Relaxed structures from a DFT study of a Si vacancy near the interface of SiO2 on Si(110)

They can include metastable forms and reference structures, such as a clean host or a free molecule. Learned potentials proposed many of the starting structures, and made any amorphous part.

A periodic cell (H6O73Si151, charge -2), relaxed in HSE06:
230
Lattice="10.8886 0 0 0 11.5491 0 -0.1241 0.8352 31.0585" pbc="T T T"
Si 1.489 4.095 0.573
Si 1.478 0.322 0.692
Si 7.899 2.169 0.699
Si 2.838 6.048 0.726
Si 7.923 6.091 0.698
Si 1.406 7.899 0.737
Si 2.885 2.207 0.824
Si 2.692 9.87 0.795
Si 6.587 0.222 0.888
Si 6.644 4.14 0.939
Si 6.644 8.042 0.91
Si 8.026 9.935 0.852
Si 9.46 2.208 2.514
Si -0.009 4.121 2.479
Si 9.473 6.043 2.519
Si 10.863 0.307 2.558
Si 10.841 7.959 2.607
Si 4.036 6.039 2.748
Si 9.502 9.914 2.666
Si 5.312 0.257 2.822
Si 4.026 2.219 2.843
Si 5.344 7.996 2.831
Si 3.958 9.889 2.776
Si 5.379 4.128 2.884
Si 8.141 2.205 4.539
Si 1.245 4.132 4.523
Si 8.146 6.043 4.541
Si 1.252 0.293 4.573
Si 6.775 0.276 4.64
Si 2.619 6.045 4.606
Si 1.255 7.963 4.592
Si 8.14 9.904 4.605
Si 2.602 2.216 4.665
Si 6.79 4.128 4.726
Si 6.784 7.975 4.66
Si 2.591 9.902 4.655
Si 5.377 0.281 6.542
Si 10.806 0.286 6.519
Si 4.015 2.215 6.546
Si 9.447 2.21 6.513
Si 10.808 4.13 6.48
Si 4.016 6.041 6.513
Si 9.446 6.046 6.518
Si 10.807 7.966 6.531
Si 4 9.903 6.549
Si 9.467 9.901 6.536
Si 5.398 4.129 6.647
Si 5.379 7.974 6.556
Si 1.281 0.297 8.448
Si 2.655 2.209 8.447
Si 1.28 4.129 8.413
Si 2.658 6.048 8.427
Si 8.094 9.9 8.443
Si 6.744 0.284 8.455
Si 8.082 2.226 8.461
Si 8.083 6.031 8.466
Si 1.284 7.956 8.453
Si 6.741 7.968 8.475
Si 2.64 9.901 8.484
Si 6.698 4.128 8.64
Si 4.031 2.219 10.339
Si 10.795 4.134 10.343
Si 4.036 6.032 10.329
Si 9.499 9.899 10.332
Si 5.398 0.289 10.373
Si 10.784 0.322 10.37
Si 9.37 2.252 10.44
Si 9.372 6.013 10.443
Si 10.792 7.934 10.376
Si 5.402 7.96 10.403
Si 4.06 9.898 10.371
Si 5.38 4.125 10.663
Si 2.686 2.184 12.24
Si 1.348 4.135 12.21
Si 2.706 6.072 12.241
Si 1.339 7.981 12.249
Si 8.164 9.889 12.244
Si 1.332 11.817 12.235
Si 6.822 7.972 12.303
Si 2.695 9.902 12.28
Si 6.826 11.81 12.252
Si 7.928 2.341 12.382
Si 7.938 5.893 12.384
Si 6.154 4.09 13.141
Si 4.338 2.35 13.9
Si 4.337 5.923 13.936
Si 9.543 2.179 14.092
Si -0.018 4.129 14.116
Si 9.526 6.087 14.111
Si 5.416 11.833 14.109
Si 0.014 7.983 14.174
Si 5.413 7.992 14.18
Si 4.071 9.911 14.209
Si 9.535 9.893 14.164
Si 0.006 11.817 14.155
Si 6.862 4.09 15.607
Si 2.963 2.222 15.847
Si 2.886 6.025 15.834
Si 1.571 4.109 15.859
Si 8.256 2.223 16.026
Si 8.113 6.038 15.973
Si 8.103 9.91 16.029
Si 1.46 11.904 16.014
Si 6.826 11.868 16
Si 1.426 7.937 16.062
Si 2.722 9.908 16.142
Si 6.741 7.982 16.151
Si 5.607 4.103 17.639
Si 0.273 4.198 17.743
Si 9.594 5.942 17.741
Si 4.238 2.218 17.833
Si 4.137 5.928 17.809
Si 9.732 2.345 17.876
Si 10.77 7.968 17.891
Si 9.511 9.996 17.881
Si 5.514 11.792 17.94
Si 0.069 11.861 17.942
Si 5.31 7.921 18.105
Si 4.036 9.979 18.129
H 3.328 2.342 19.013
O 6.601 4.127 18.974
O 8.849 2.777 19.215
O 1.039 4.336 19.22
O 8.829 5.523 19.159
O 3.266 5.739 19.201
O 8.666 10.149 19.312
O 0.935 11.642 19.338
O 6.487 11.687 19.28
O 3.187 10.3 19.536
Si 8.082 4.154 19.594
O 6.072 7.627 19.573
Si 2.009 5.293 20.086
Si 0.378 7.905 20.164
Si 7.505 10.838 20.187
Si 1.8 10.672 20.296
O 1.245 6.607 20.633
O 1.074 9.283 20.674
H 9.97 7.83 20.867
O 6.756 9.664 21.024
Si 6.137 8.175 21.075
O 8.086 4.184 21.202
O 8.098 11.872 21.29
O 2.504 4.495 21.401
O 1.922 11.439 21.718
O 4.67 8.263 21.784
O 6.974 7.197 22.089
O 3.039 2.082 22.349
O 4.928 3.921 22.328
Si 3.327 3.664 22.472
Si 8.64 4.566 22.645
Si 7.682 0.782 22.773
O 6.59 1.964 22.8
O 9.151 6.107 22.794
Si 2.03 0.959 22.913
O 9.864 3.636 23.121
Si 8.091 7.238 23.272
O 0.655 1.666 23.411
Si 6.05 3.369 23.363
Si 4.47 8.342 23.381
O 8.434 8.826 23.447
O 6.987 11.104 23.53
O 8.99 1.202 23.602
O 7.323 4.342 23.586
O 3.253 9.314 23.757
Si 10.149 2.264 23.932
O 2.908 4.042 24.006
O 4.076 6.882 23.985
O 5.845 8.869 24.069
Si 7.245 9.676 24.187
O 2.636 11.783 24.239
H 0.476 9.128 24.377
O 0.815 9.982 24.639
Si 2.403 10.264 24.747
O 5.297 3.242 24.804
O 7.824 6.834 24.844
Si 3.852 3.784 25.302
O 10.071 2.573 25.535
Si 3.569 6.696 25.514
O 1.967 6.962 25.641
O 7.631 9.93 25.736
O 3.961 5.222 26.049
O 10.259 7.149 25.967
Si 8.776 6.48 26.106
O 9.026 4.888 26.163
O 3.208 2.687 26.284
O 2.9 10.042 26.28
H 6.664 12.239 26.263
O 4.332 7.819 26.375
Si 0.787 7.048 26.743
Si 9.446 3.445 26.75
Si 6.794 10.872 26.766
O 5.349 10.218 26.961
Si 4.081 9.26 27.065
O 8.138 2.802 27.472
O 8.087 7.04 27.456
O 1.374 1.303 27.632
Si 2.645 2.288 27.734
O 0.885 5.777 27.707
O 1.004 8.314 27.708
O 10.497 3.593 27.975
O 7.506 10.877 28.212
O 9.876 12.023 28.415
O 2.182 3.641 28.495
O 3.764 1.515 28.611
Si 0.799 4.467 28.62
O 3.861 8.898 28.629
O 9.692 9.428 28.555
Si 7.454 3.363 28.835
O 7.371 4.957 28.751
Si 7.385 6.554 28.826
Si 0.553 12.117 28.81
O 5.932 2.854 28.918
O 5.87 7.124 28.903
Si 0.367 9.18 28.896
Si 8.928 10.806 28.925
O 1.123 10.61 28.959
Si 4.787 2.071 29.732
Si 4.729 7.994 29.664
O 8.246 6.989 30.138
O 0.684 1.319 30.235
O 8.291 2.938 30.164
O 0.558 4.847 30.17
O 0.488 8.508 30.353
O 3.709 7.019 30.457
O 8.783 10.881 30.521
O 5.493 0.905 30.593
O 3.953 3.029 30.727
O 5.489 8.986 30.678
H 3.504 10.706 30.706
H 5.544 5.027 30.878

A periodic cell (H6O73Si151, charge -3, net moment 1 μB), relaxed in HSE06:
230
Lattice="10.8886 0 0 0 11.5491 0 -0.1241 0.8352 31.0585" pbc="T T T"
Si 1.545 4.091 0.58
Si 1.539 0.316 0.697
Si 7.963 2.171 0.696
Si 2.897 6.042 0.746
Si 7.992 6.09 0.684
Si 1.472 7.897 0.735
Si 2.94 2.206 0.844
Si 2.763 9.868 0.787
Si 6.649 0.226 0.891
Si 6.711 4.142 0.942
Si 6.709 8.037 0.908
Si 8.084 9.935 0.863
Si 9.534 2.205 2.495
Si 0.063 4.119 2.482
Si 9.547 6.039 2.494
Si 0.047 0.303 2.561
Si 0.026 7.955 2.605
Si 9.574 9.911 2.668
Si 5.386 0.255 2.827
Si 4.105 6.032 2.767
Si 5.418 7.988 2.83
Si 4.037 9.884 2.762
Si 4.096 2.217 2.861
Si 5.454 4.123 2.893
Si 8.224 2.205 4.514
Si 1.325 4.127 4.526
Si 8.228 6.033 4.512
Si 1.34 0.288 4.57
Si 6.861 0.274 4.639
Si 2.702 6.035 4.638
Si 1.341 7.959 4.587
Si 2.674 9.897 4.638
Si 8.226 9.898 4.615
Si 2.686 2.216 4.698
Si 6.867 4.121 4.736
Si 6.87 7.965 4.654
Si 0.019 0.285 6.517
Si 5.455 0.286 6.534
Si 9.542 2.197 6.471
Si 0.013 4.126 6.484
Si 9.538 6.048 6.474
Si 0.021 7.953 6.532
Si 5.457 7.96 6.542
Si 4.098 9.897 6.52
Si 9.563 9.895 6.549
Si 4.107 2.229 6.586
Si 4.108 6.019 6.553
Si 5.52 4.125 6.695
Si 1.423 0.31 8.428
Si 8.148 2.238 8.375
Si 1.41 4.123 8.41
Si 8.145 6.011 8.379
Si 1.422 7.927 8.443
Si 2.723 9.893 8.434
Si 8.136 9.896 8.424
Si 6.802 0.294 8.455
Si 2.832 6.008 8.534
Si 6.799 7.952 8.469
Si 2.824 2.234 8.554
Si 6.772 4.125 8.732
Si -0.018 0.279 10.297
Si 5.386 0.304 10.346
Si 9.496 2.191 10.294
Si -0.037 4.13 10.276
Si 9.492 6.064 10.298
Si -0.013 7.965 10.313
Si 4.082 9.898 10.345
Si 9.527 9.896 10.314
Si 4.291 5.859 10.445
Si 5.393 7.947 10.371
Si 4.28 2.391 10.452
Si 6.108 4.126 11.264
Si 7.918 2.376 12.047
Si 7.921 5.864 12.053
Si 2.694 2.188 12.186
Si 1.342 4.128 12.183
Si 2.713 6.055 12.188
Si 1.336 7.965 12.237
Si 6.815 7.952 12.24
Si 2.682 9.896 12.25
Si 8.133 9.893 12.216
Si 1.329 11.823 12.217
Si 6.815 11.837 12.198
Si 5.422 4.111 13.805
Si 9.394 2.229 13.935
Si 10.793 4.123 14.05
Si 9.376 6.025 13.952
Si 4.056 2.218 14.084
Si 4.071 6.03 14.099
Si 10.789 7.935 14.113
Si 5.391 7.973 14.147
Si 9.483 9.891 14.127
Si 5.394 11.841 14.087
Si 10.789 11.857 14.088
Si 4.038 9.903 14.182
Si 6.706 4.093 15.826
Si 8.163 2.224 15.924
Si 1.418 4.103 15.872
Si 8.028 6.03 15.882
Si 2.734 2.161 15.999
Si 2.676 6.065 15.972
Si 8.036 9.904 15.996
Si 1.273 11.86 16.024
Si 6.752 11.861 16.002
Si 1.248 7.955 16.07
Si 6.672 7.976 16.135
Si 2.614 9.897 16.098
Si 9.461 5.928 17.702
Si 9.599 2.34 17.822
Si 5.447 4.101 17.829
Si 0.146 4.195 17.77
Si 4.095 2.191 17.926
Si 4.002 5.955 17.891
Si 10.626 7.962 17.914
Si 9.375 9.973 17.89
Si 5.413 11.792 17.937
Si 10.801 11.831 17.954
Si 5.234 7.929 18.093
Si 3.929 9.974 18.09
O 8.605 2.756 19.089
O 8.589 5.511 19.06
H 3.246 2.237 19.156
O 6.363 4.12 19.228
O 0.951 4.345 19.234
O 3.137 5.84 19.3
O 8.508 10.109 19.309
O 6.355 11.682 19.305
O 0.798 11.632 19.351
O 3.066 10.287 19.499
Si 7.929 4.136 19.595
O 6.022 7.668 19.561
Si 1.879 5.311 20.137
Si 0.247 7.908 20.183
Si 7.389 10.839 20.194
Si 1.695 10.663 20.278
O 1.057 6.586 20.697
O 0.976 9.276 20.695
H 9.833 7.886 20.881
Si 6.084 8.178 21.073
O 6.656 9.687 21.073
O 8.189 4.141 21.181
O 8.036 11.874 21.27
O 2.402 4.497 21.439
O 1.854 11.432 21.705
O 4.62 8.226 21.789
O 6.951 7.207 22.073
O 2.999 2.082 22.342
O 4.87 3.936 22.312
Si 3.272 3.669 22.479
Si 8.649 4.581 22.634
Si 7.643 0.804 22.753
O 6.553 1.986 22.762
O 9.14 6.128 22.761
Si 1.996 0.951 22.898
O 9.866 3.673 23.17
Si 8.078 7.252 23.249
Si 6.02 3.394 23.324
O 0.621 1.651 23.405
Si 4.452 8.332 23.387
O 8.412 8.846 23.417
O 7.293 4.372 23.522
O 6.966 11.133 23.539
O 8.959 1.238 23.566
O 3.242 9.31 23.763
Si 10.129 2.276 23.936
O 2.889 4.027 24.026
O 4.086 6.871 24
H 0.404 9.569 23.992
O 5.83 8.88 24.054
Si 7.227 9.692 24.171
O 2.6 11.758 24.213
O 5.3 3.255 24.778
O 7.835 6.841 24.823
O 0.839 9.837 24.8
Si 2.404 10.25 24.774
Si 3.859 3.779 25.306
O 10.069 2.55 25.542
Si 3.577 6.685 25.528
O 1.979 6.926 25.64
O 7.636 9.931 25.715
O 10.266 7.133 25.961
O 9.023 4.876 26.137
O 3.983 5.212 26.056
Si 8.785 6.474 26.088
O 3.249 2.667 26.289
O 2.934 10.069 26.296
H 6.68 12.232 26.279
O 4.329 7.822 26.38
Si 0.796 7.056 26.731
Si 9.459 3.446 26.75
Si 6.82 10.863 26.773
O 5.379 10.203 26.975
Si 4.099 9.26 27.083
O 8.092 7.038 27.431
O 8.159 2.794 27.469
O 1.405 1.308 27.633
Si 2.677 2.291 27.744
O 0.889 5.8 27.722
O 1.039 8.325 27.684
O 10.52 3.61 27.962
O 7.555 10.861 28.204
O 9.917 12.019 28.415
O 2.209 3.658 28.471
O 3.79 1.52 28.627
Si 0.824 4.48 28.62
O 3.889 8.896 28.644
O 9.738 9.422 28.561
O 7.401 4.956 28.728
Si 7.48 3.363 28.833
Si 7.411 6.552 28.814
Si 0.593 12.116 28.816
O 5.957 2.858 28.908
O 5.897 7.122 28.888
Si 0.416 9.177 28.893
O 1.168 10.609 28.949
Si 8.974 10.799 28.928
Si 4.826 2.074 29.743
Si 4.773 7.994 29.674
O 8.33 2.939 30.148
O 8.287 6.988 30.11
O 0.736 1.316 30.237
O 0.603 4.837 30.176
O 0.558 8.501 30.343
O 3.768 7.015 30.473
O 8.829 10.882 30.519
O 5.551 0.912 30.592
O 4 3.037 30.734
O 5.557 8.987 30.667
H 3.558 10.708 30.684
H 5.618 5.024 30.873

A periodic cell (H6O73Si151, charge -2), relaxed in HSE06:
230
Lattice="10.8886 0 0 0 11.5491 0 -0.1241 0.8352 31.0585" pbc="T T T"
Si 1.562 4.09 0.576
Si 1.554 0.317 0.694
Si 7.978 2.174 0.688
Si 2.914 6.043 0.742
Si 8.004 6.093 0.682
Si 1.486 7.897 0.741
Si 2.958 2.205 0.842
Si 2.776 9.868 0.783
Si 6.665 0.229 0.887
Si 6.721 8.04 0.906
Si 8.097 9.937 0.861
Si 6.727 4.144 0.955
Si 9.551 2.208 2.489
Si 0.08 4.121 2.48
Si 9.562 6.04 2.492
Si 0.063 0.306 2.561
Si 0.042 7.955 2.612
Si 9.592 9.912 2.665
Si 5.405 0.255 2.826
Si 4.125 6.033 2.768
Si 5.436 7.991 2.831
Si 4.054 9.886 2.758
Si 4.115 2.218 2.862
Si 5.472 4.125 2.91
Si 8.242 2.207 4.508
Si 1.343 4.13 4.522
Si 8.246 6.035 4.509
Si 1.357 0.291 4.568
Si 6.882 0.274 4.637
Si 2.72 6.036 4.638
Si 1.359 7.958 4.59
Si 2.688 9.899 4.633
Si 8.253 9.899 4.617
Si 2.703 2.219 4.696
Si 6.89 7.969 4.654
Si 6.889 4.123 4.756
Si 0.044 0.293 6.52
Si 5.468 0.286 6.525
Si 9.563 2.199 6.46
Si 0.034 4.127 6.48
Si 9.559 6.048 6.466
Si 0.048 7.947 6.54
Si 5.47 7.964 6.537
Si 4.109 9.899 6.513
Si 4.124 2.229 6.586
Si 4.128 6.02 6.555
Si 9.591 9.895 6.556
Si 5.532 4.124 6.718
Si 1.443 0.318 8.437
Si 6.808 0.292 8.445
Si 8.17 2.224 8.36
Si 1.423 4.122 8.413
Si 8.168 6.029 8.367
Si 2.732 9.894 8.425
Si 8.145 9.898 8.416
Si 2.867 5.989 8.544
Si 1.449 7.919 8.454
Si 6.805 7.958 8.463
Si 2.853 2.248 8.559
Si 6.83 4.126 8.745
Si 5.393 0.282 10.338
Si 9.51 2.187 10.276
Si -0.032 4.133 10.271
Si 9.508 6.075 10.281
Si -0.003 7.975 10.306
Si 4.067 9.899 10.342
Si 9.528 9.897 10.306
Si -0.012 11.822 10.292
Si 5.404 7.972 10.369
Si 4.289 2.359 10.492
Si 4.306 5.892 10.495
Si 6.102 4.129 11.257
Si 7.898 2.35 11.995
Si 7.907 5.901 12.009
Si 2.672 2.182 12.196
Si 1.333 4.131 12.18
Si 2.693 6.066 12.204
Si 1.324 7.976 12.235
Si 6.804 7.979 12.244
Si 8.145 9.899 12.213
Si 1.315 11.817 12.215
Si 6.801 11.819 12.195
Si 2.676 9.9 12.251
Si 5.359 4.118 13.773
Si 9.361 2.25 13.918
Si 9.345 6.018 13.94
Si 10.777 4.129 14.038
Si 4.031 2.206 14.086
Si 4.046 6.052 14.108
Si 10.768 7.934 14.098
Si 9.472 9.896 14.131
Si 5.385 11.841 14.087
Si 10.764 11.869 14.072
Si 5.385 7.982 14.155
Si 4.025 9.907 14.182
Si 6.693 4.099 15.776
Si 8.146 2.23 15.914
Si 1.397 4.108 15.864
Si 8.01 6.036 15.873
Si 2.712 2.167 16
Si 2.651 6.069 15.977
Si 8.025 9.91 15.997
Si 1.247 11.87 16.01
Si 6.742 11.866 15.998
Si 1.219 7.954 16.061
Si 6.66 7.982 16.142
Si 2.585 9.902 16.084
Si 9.448 5.931 17.693
Si 9.586 2.346 17.816
Si 5.419 4.103 17.786
Si 0.133 4.201 17.767
Si 4.077 2.19 17.92
Si 3.984 5.958 17.89
Si 10.607 7.964 17.911
Si 9.361 9.978 17.894
Si 5.398 11.792 17.929
Si 10.787 11.836 17.953
Si 5.215 7.931 18.096
Si 3.909 9.978 18.078
O 8.577 5.516 19.048
O 8.597 2.761 19.082
H 3.234 2.251 19.152
O 6.359 4.122 19.162
O 0.944 4.351 19.221
O 3.135 5.829 19.301
O 8.491 10.116 19.304
O 0.799 11.648 19.333
O 6.338 11.678 19.291
O 3.061 10.303 19.482
Si 7.912 4.141 19.581
O 5.992 7.671 19.562
Si 1.871 5.309 20.139
Si 0.238 7.914 20.182
Si 7.371 10.843 20.195
Si 1.69 10.677 20.271
O 1.051 6.591 20.683
O 0.972 9.285 20.655
H 9.824 7.891 20.874
Si 6.058 8.181 21.079
O 6.635 9.688 21.065
O 8.142 4.151 21.168
O 8.011 11.885 21.262
O 2.383 4.495 21.439
O 1.864 11.444 21.686
O 4.594 8.236 21.791
O 6.923 7.206 22.073
O 2.992 2.084 22.342
O 4.855 3.945 22.31
Si 3.258 3.669 22.483
Si 8.626 4.583 22.621
O 9.119 6.13 22.739
Si 7.626 0.811 22.752
O 6.536 1.994 22.759
Si 1.985 0.95 22.894
O 9.845 3.672 23.143
Si 8.061 7.254 23.242
Si 6.004 3.401 23.323
O 0.61 1.659 23.384
Si 4.428 8.337 23.391
O 8.385 8.846 23.407
O 7.278 4.379 23.519
O 6.948 11.138 23.532
O 8.942 1.245 23.562
O 3.2 9.29 23.776
Si 10.119 2.278 23.919
O 2.873 4.032 24.029
O 4.079 6.87 24.002
O 5.806 8.892 24.051
Si 7.208 9.697 24.164
O 2.597 11.768 24.213
H 0.405 9.131 24.655
O 0.784 10.008 24.688
O 5.288 3.267 24.779
O 7.849 6.843 24.822
Si 2.376 10.263 24.769
Si 3.846 3.784 25.308
O 10.071 2.562 25.526
Si 3.578 6.693 25.533
O 1.979 6.958 25.651
O 7.623 9.93 25.708
O 10.285 7.167 25.961
O 9.065 4.896 26.144
O 3.96 5.216 26.064
Si 8.802 6.488 26.086
O 3.245 2.667 26.292
O 2.918 10.052 26.289
H 6.697 12.243 26.281
O 4.341 7.823 26.385
Si 9.473 3.45 26.742
Si 0.805 7.045 26.757
Si 6.818 10.869 26.768
O 5.368 10.228 26.966
Si 4.1 9.267 27.076
O 8.114 7.046 27.434
O 8.164 2.811 27.458
O 1.416 1.296 27.641
Si 2.685 2.282 27.747
O 0.892 5.778 27.722
O 1.042 8.313 27.712
O 10.531 3.59 27.963
O 7.556 10.852 28.199
O 9.921 12.016 28.415
O 2.217 3.643 28.488
O 3.803 1.515 28.629
Si 0.83 4.459 28.627
O 3.899 8.905 28.642
O 9.741 9.417 28.566
O 7.402 4.965 28.731
Si 7.489 3.372 28.826
Si 7.425 6.56 28.812
Si 0.596 12.112 28.822
O 5.97 2.858 28.908
O 5.914 7.137 28.889
Si 0.415 9.175 28.911
Si 8.975 10.797 28.923
O 1.168 10.605 28.969
Si 4.841 2.072 29.74
Si 4.785 8.005 29.67
O 8.341 2.95 30.143
O 8.301 6.988 30.113
O 0.737 1.315 30.244
O 0.61 4.83 30.181
O 0.553 8.499 30.363
O 3.782 7.022 30.472
O 8.834 10.883 30.516
O 5.566 0.911 30.593
O 4.02 3.034 30.739
O 5.563 8.994 30.673
H 3.573 10.707 30.682
H 5.614 5.027 30.903

A periodic cell (H6O73Si151, charge -1, net moment 1 μB), relaxed in HSE06:
230
Lattice="10.8886 0 0 0 11.5491 0 -0.1241 0.8352 31.0585" pbc="T T T"
Si 1.522 4.091 0.569
Si 1.508 0.322 0.69
Si 7.924 2.174 0.703
Si 2.873 6.041 0.73
Si 7.95 6.091 0.7
Si 1.44 7.893 0.735
Si 2.918 2.208 0.832
Si 2.721 9.869 0.782
Si 6.618 0.223 0.887
Si 6.673 8.044 0.907
Si 8.056 9.936 0.854
Si 6.678 4.143 1.002
Si 9.497 2.213 2.505
Si 0.032 4.12 2.472
Si 9.511 6.035 2.508
Si 0.013 0.312 2.559
Si -0.008 7.952 2.607
Si 9.548 9.913 2.658
Si 5.344 0.257 2.819
Si 4.075 6.032 2.756
Si 5.375 7.993 2.825
Si 3.992 9.889 2.759
Si 4.064 2.222 2.856
Si 5.42 4.128 2.965
Si 8.176 2.213 4.524
Si 1.291 4.129 4.512
Si 8.183 6.031 4.524
Si 1.3 0.299 4.569
Si 6.825 0.279 4.62
Si 2.67 6.034 4.62
Si 1.304 7.958 4.585
Si 6.834 7.967 4.637
Si 2.631 9.903 4.639
Si 8.179 9.901 4.585
Si 2.656 2.224 4.687
Si 6.826 4.126 4.836
Si 5.435 0.293 6.516
Si 10.841 0.284 6.502
Si 9.485 2.213 6.481
Si 10.85 4.127 6.456
Si 4.08 6.029 6.531
Si 9.493 6.043 6.48
Si 5.435 7.963 6.527
Si 10.845 7.969 6.511
Si 4.084 9.903 6.497
Si 9.501 9.902 6.517
Si 4.072 2.222 6.581
Si 5.461 4.126 6.838
Si 1.372 0.269 8.38
Si 6.77 0.293 8.444
Si 8.128 2.223 8.429
Si 1.362 4.111 8.355
Si 2.712 6.041 8.426
Si 8.139 6.038 8.422
Si 1.375 7.981 8.39
Si 2.73 9.898 8.411
Si 8.112 9.904 8.412
Si 2.724 2.19 8.484
Si 6.779 7.963 8.451
Si 6.8 4.142 8.937
Si 5.353 0.359 10.313
Si 9.576 2.16 10.261
Si 4.159 2.428 10.322
Si -0.013 4.131 10.259
Si 4.107 5.929 10.303
Si 9.577 6.099 10.26
Si 5.386 7.923 10.341
Si 0.022 8.01 10.296
Si 4.086 9.907 10.33
Si 9.512 9.896 10.293
Si 0.011 11.783 10.283
Si 6.781 4.135 11.622
Si 2.685 2.179 12.124
Si 8.129 2.215 12.093
Si 8.143 6.032 12.102
Si 1.346 4.119 12.172
Si 2.694 6.051 12.155
Si 1.357 7.989 12.219
Si 6.797 7.971 12.223
Si 2.719 9.898 12.243
Si 8.143 9.899 12.194
Si 1.347 11.804 12.203
Si 6.788 11.824 12.163
Si 5.436 4.115 13.731
Si 4.083 2.197 13.99
Si 9.497 2.206 14.022
Si 9.484 6.049 14.044
Si 4.102 6.058 14.022
Si -0.035 4.123 14.066
Si -0.037 7.973 14.115
Si 9.487 9.891 14.122
Si -0.043 11.82 14.093
Si 5.43 11.835 14.079
Si 5.429 7.987 14.153
Si 4.067 9.906 14.175
Si 6.768 4.095 15.745
Si 2.801 2.174 15.948
Si 1.475 4.102 15.872
Si 8.059 6.045 15.902
Si 2.733 6.056 15.929
Si 8.194 2.214 15.951
Si 8.067 9.905 16.002
Si 1.339 11.861 16.01
Si 6.781 11.858 15.994
Si 1.308 7.961 16.062
Si 6.698 7.982 16.148
Si 2.671 9.9 16.104
Si 9.51 5.93 17.709
Si 9.644 2.343 17.841
Si 5.478 4.101 17.752
Si 0.19 4.194 17.762
Si 4.142 2.187 17.887
Si 4.042 5.955 17.863
Si 10.676 7.961 17.903
Si 9.424 9.979 17.888
Si -0.031 11.838 17.945
Si 5.457 11.787 17.935
Si 5.261 7.926 18.113
Si 3.97 9.977 18.107
H 3.257 2.269 19.086
O 8.696 2.768 19.13
O 6.454 4.12 19.09
O 8.673 5.517 19.079
O 0.979 4.338 19.222
O 3.163 5.805 19.247
O 8.566 10.125 19.301
O 0.856 11.645 19.325
O 6.42 11.687 19.274
O 3.113 10.31 19.497
Si 7.982 4.147 19.597
O 6.031 7.642 19.568
Si 1.919 5.3 20.125
Si 0.29 7.909 20.181
Si 7.432 10.839 20.195
Si 1.735 10.678 20.282
O 1.017 9.282 20.645
O 1.112 6.59 20.665
H 9.871 7.875 20.863
O 6.678 9.676 21.031
Si 6.092 8.173 21.085
O 8.126 4.174 21.187
O 8.051 11.877 21.272
O 2.441 4.493 21.417
O 1.881 11.446 21.693
O 4.625 8.239 21.785
O 6.952 7.2 22.078
O 3.006 2.081 22.334
O 4.886 3.929 22.314
Si 3.288 3.662 22.481
Si 8.633 4.577 22.645
Si 7.65 0.796 22.764
O 6.566 1.984 22.769
O 9.134 6.121 22.771
Si 2 0.955 22.904
O 9.85 3.65 23.137
Si 6.022 3.384 23.342
Si 8.074 7.248 23.265
O 0.628 1.663 23.397
Si 4.439 8.336 23.388
O 8.401 8.84 23.425
O 7.292 4.365 23.55
O 6.955 11.119 23.52
O 8.964 1.217 23.58
O 3.22 9.303 23.758
Si 10.129 2.267 23.933
O 2.885 4.03 24.018
O 4.068 6.873 23.993
O 5.82 8.876 24.051
Si 7.217 9.688 24.176
O 2.614 11.772 24.217
H 0.406 9.137 24.639
O 0.789 10.013 24.641
O 5.285 3.248 24.787
O 7.835 6.84 24.839
Si 2.381 10.262 24.754
Si 3.844 3.779 25.308
O 10.06 2.562 25.535
Si 3.569 6.692 25.526
O 1.969 6.959 25.65
O 7.617 9.936 25.719
O 10.27 7.16 25.966
O 3.957 5.215 26.055
Si 8.788 6.483 26.103
O 9.043 4.89 26.155
O 3.221 2.672 26.289
O 2.898 10.036 26.279
H 6.67 12.246 26.274
O 4.336 7.818 26.378
Si 9.453 3.446 26.751
Si 0.793 7.044 26.755
Si 6.794 10.875 26.767
O 5.347 10.225 26.958
Si 4.083 9.261 27.067
O 8.145 2.809 27.474
O 8.103 7.039 27.454
O 1.388 1.296 27.637
Si 2.659 2.28 27.742
O 0.884 5.777 27.72
O 1.017 8.315 27.71
O 10.51 3.588 27.971
O 7.521 10.863 28.205
O 9.89 12.019 28.415
O 2.196 3.638 28.493
O 3.775 1.508 28.623
Si 0.811 4.459 28.624
O 3.872 8.902 28.633
O 9.708 9.421 28.562
O 7.364 4.962 28.75
Si 7.462 3.37 28.837
Si 7.397 6.556 28.824
Si 0.565 12.115 28.816
O 5.945 2.849 28.918
O 5.888 7.137 28.897
Si 0.382 9.176 28.905
Si 8.942 10.801 28.921
O 1.135 10.607 28.973
Si 4.807 2.065 29.736
Si 4.75 8.003 29.664
O 8.261 6.978 30.139
O 0.702 1.321 30.239
O 8.303 2.958 30.167
O 0.577 4.834 30.177
O 0.513 8.496 30.358
O 3.742 7.021 30.464
O 8.8 10.884 30.517
O 5.522 0.902 30.596
O 3.983 3.026 30.736
O 5.516 8.994 30.677
H 3.529 10.707 30.69
H 5.532 5.029 30.981
